Relaxed structures: P4/mmm MnPd(101) on Cmc21 Si2N2O(110)

2 cells of MnPd(101) on 2 of Si2N2O(110), with [1-1-1] along [1-10]; the film is strained by +2.1% and −4.9% in the plane and +1.6% along its normal. The learned potential PET-MAD placed the film on the substrate, for up to three pairs of terminations. DFT then relaxed up to 6 Å on each side of the interface, with the rest of the substrate held and the rest of the film rigid, and the same atoms of each slab alone.

The interface (24 Mn, 32 N, 16 O, 24 Pd and 32 Si atoms), relaxed in r2SCAN+rVV10:
128
Lattice="0 5.2174 0 -9.6977 0 0 0 0 44.8" pbc="T T F"
N -8.97 2.259 7.221
N -4.121 2.259 7.221
Si -7.467 2.621 7.637
Si -2.618 2.621 7.637
O -6.883 4.103 7.747
O -2.034 4.103 7.747
N -6.517 1.462 8.379
N -1.668 1.462 8.379
Si -9.67 1.683 8.62
Si -4.821 1.683 8.62
Si -7.272 0.007 8.9
Si -2.423 0.007 8.9
N -8.953 0.19 9.188
N -4.104 0.19 9.188
O -9.477 2.77 9.855
O -4.628 2.77 9.855
Si -4.852 4.314 10.305
Si -0.003 4.314 10.305
N -6.53 4.71 10.364
N -1.681 4.71 10.364
N -8.95 4.506 11.844
N -4.102 4.506 11.844
Si -7.278 4.879 11.908
Si -2.429 4.879 11.908
O -7.019 1.174 12.438
O -2.17 1.174 12.438
N -6.524 3.775 12.999
N -1.675 3.775 12.999
Si -4.85 4.005 13.315
Si -0.001 4.005 13.315
Si -7.274 2.328 13.553
Si -2.425 2.328 13.553
N -8.948 2.558 13.869
N -4.1 2.558 13.869
O -9.443 5.16 14.429
O -4.594 5.16 14.429
Si -4.85 1.455 14.964
Si -0.001 1.455 14.964
N -6.524 1.84 15.029
N -1.675 1.84 15.029
N -8.948 1.605 16.506
N -4.1 1.605 16.506
Si -7.274 1.991 16.571
Si -2.425 1.991 16.571
O -7.019 3.503 17.107
O -2.17 3.503 17.107
N -6.524 0.887 17.667
N -1.675 0.887 17.667
Si -4.85 1.118 17.983
Si -0.001 1.118 17.983
Si -7.274 4.658 18.221
Si -2.425 4.658 18.221
N -8.948 4.888 18.537
N -4.1 4.888 18.537
O -9.443 2.272 19.097
O -4.594 2.272 19.097
Si -4.85 3.784 19.63
Si -0.004 3.784 19.63
N -6.526 4.17 19.695
N -1.677 4.158 19.698
N -4.097 3.939 21.167
N -8.957 3.957 21.18
Si -7.274 4.327 21.238
Si -2.423 4.325 21.245
O -2.159 0.63 21.741
O -7.008 0.613 21.776
N -6.533 3.221 22.328
N -1.679 3.227 22.37
Si -4.851 3.429 22.629
Si 0 3.427 22.638
Si -2.427 1.744 22.906
Si -7.264 1.764 22.897
N -8.961 1.962 23.149
N -4.104 1.979 23.158
O -9.359 4.534 23.84
O -4.587 4.588 23.752
Si -4.86 0.901 24.304
Si -0.007 0.904 24.301
N -1.695 1.18 24.35
N -6.509 1.366 24.375
Mn -1.969 0.156 26.099
Mn -6.672 2.525 26.052
Mn -9.115 3.974 26.119
Pd -1.822 2.731 26.305
Pd -4.27 4.024 26.352
Pd -6.771 5.174 26.393
Pd -9.106 1.372 26.486
Mn -4.234 1.448 26.551
Pd -8.138 2.872 28.516
Mn -5.74 4.131 28.526
Pd -0.874 4.21 28.451
Mn -8.143 0.227 28.615
Pd -3.29 0.263 28.604
Pd -5.76 1.541 28.613
Mn -0.927 1.592 28.584
Mn -3.299 2.899 28.552
Pd -9.661 0.378 30.806
Mn -4.807 0.373 30.81
Mn -7.244 1.693 30.817
Pd -2.382 1.688 30.826
Mn -9.642 3 30.756
Pd -4.797 2.991 30.818
Pd -7.219 4.294 30.826
Mn -2.356 4.289 30.805
Pd -6.285 0.516 33.057
Mn -1.436 0.516 33.057
Pd -8.709 1.82 33.057
Mn -3.86 1.82 33.057
Mn -6.285 3.125 33.057
Pd -1.436 3.125 33.057
Mn -8.709 4.429 33.057
Pd -3.86 4.429 33.057
Mn -7.778 0.714 35.322
Pd -2.929 0.714 35.322
Pd -5.354 2.018 35.322
Mn -0.505 2.018 35.322
Pd -7.778 3.323 35.322
Mn -2.929 3.323 35.322
Mn -5.354 4.627 35.322
Pd -0.505 4.627 35.322
Pd -9.272 0.912 37.587
Mn -4.423 0.912 37.587
Mn -6.847 2.216 37.587
Pd -1.999 2.216 37.587
Mn -9.272 3.521 37.587
Pd -4.423 3.521 37.587
Pd -6.847 4.825 37.587
Mn -1.999 4.825 37.587

The strained slab of P4/mmm MnPd(101) alone (24 Mn and 24 Pd atoms), relaxed in r2SCAN+rVV10:
48
Lattice="0 5.2174 0 -9.6977 0 0 0 0 25.6" pbc="T T F"
Mn -1.772 0.504 7.166
Mn -4.196 1.808 7.166
Mn -6.621 3.113 7.166
Mn -9.045 4.417 7.166
Pd -6.634 0.491 7.253
Pd -9.058 1.795 7.253
Pd -1.785 3.099 7.253
Pd -4.209 4.404 7.253
Mn -8.085 0.681 9.422
Mn -0.812 1.985 9.422
Mn -3.236 3.289 9.422
Mn -5.661 4.594 9.422
Pd -3.231 0.685 9.454
Pd -5.655 1.989 9.454
Pd -8.079 3.294 9.454
Pd -0.806 4.598 9.454
Pd -9.562 0.821 11.689
Mn -4.717 0.817 11.687
Mn -7.141 2.122 11.687
Pd -2.289 2.125 11.689
Mn -9.566 3.426 11.687
Pd -4.713 3.429 11.689
Pd -7.138 4.734 11.689
Mn -2.292 4.73 11.687
Pd -6.197 0.954 13.933
Mn -1.348 0.954 13.933
Pd -8.621 2.258 13.933
Mn -3.772 2.258 13.933
Mn -6.197 3.563 13.933
Pd -1.348 3.563 13.933
Mn -8.621 4.867 13.933
Pd -3.772 4.867 13.933
Mn -7.69 1.152 16.198
Pd -2.841 1.152 16.198
Pd -5.266 2.456 16.198
Mn -0.417 2.456 16.198
Pd -7.69 3.761 16.198
Mn -2.841 3.761 16.198
Mn -5.266 5.065 16.198
Pd -0.417 5.065 16.198
Pd -6.759 0.046 18.463
Mn -1.911 0.046 18.463
Pd -9.184 1.35 18.463
Mn -4.335 1.35 18.463
Mn -6.759 2.655 18.463
Pd -1.911 2.655 18.463
Mn -9.184 3.959 18.463
Pd -4.335 3.959 18.463
